Relaxed surfaces of AlTeF (Pbca)

Miller indices refer to the conventional cell with roughly a = 6.6 Å, b = 6.5 Å, c = 13.4 Å. A slab's termination, or an adsorbate's site, needn't be the most stable one. Unless it was free, the lattice is the bulk crystal's, which may come from another functional.

A (001) slab (8 Al, 8 F and 8 Te atoms), relaxed in r2SCAN+rVV10:
24
Lattice="6.6053 0 0 0 6.7007 0 0 0 25.0761" pbc="T T F"
F 4.178 0.353 7.125
F 0.875 2.998 7.125
Te 4.1 3.631 7.875
Te 0.798 6.42 7.875
Al 0.107 3.901 8.285
Al 3.409 6.15 8.285
Al 0.11 0.538 10.298
Al 3.413 2.812 10.298
Te 4.106 0.297 10.697
Te 0.804 3.054 10.697
F 4.177 3.77 11.429
F 0.875 6.281 11.429
F 5.731 0.42 13.647
F 2.428 2.93 13.647
Te 5.802 3.647 14.379
Te 2.499 6.404 14.379
Al 3.192 3.889 14.778
Al 6.495 6.162 14.778
Al 3.196 0.551 16.791
Al 6.499 2.799 16.791
Te 5.808 0.28 17.201
Te 2.505 3.07 17.201
F 5.73 3.703 17.951
F 2.427 6.348 17.951
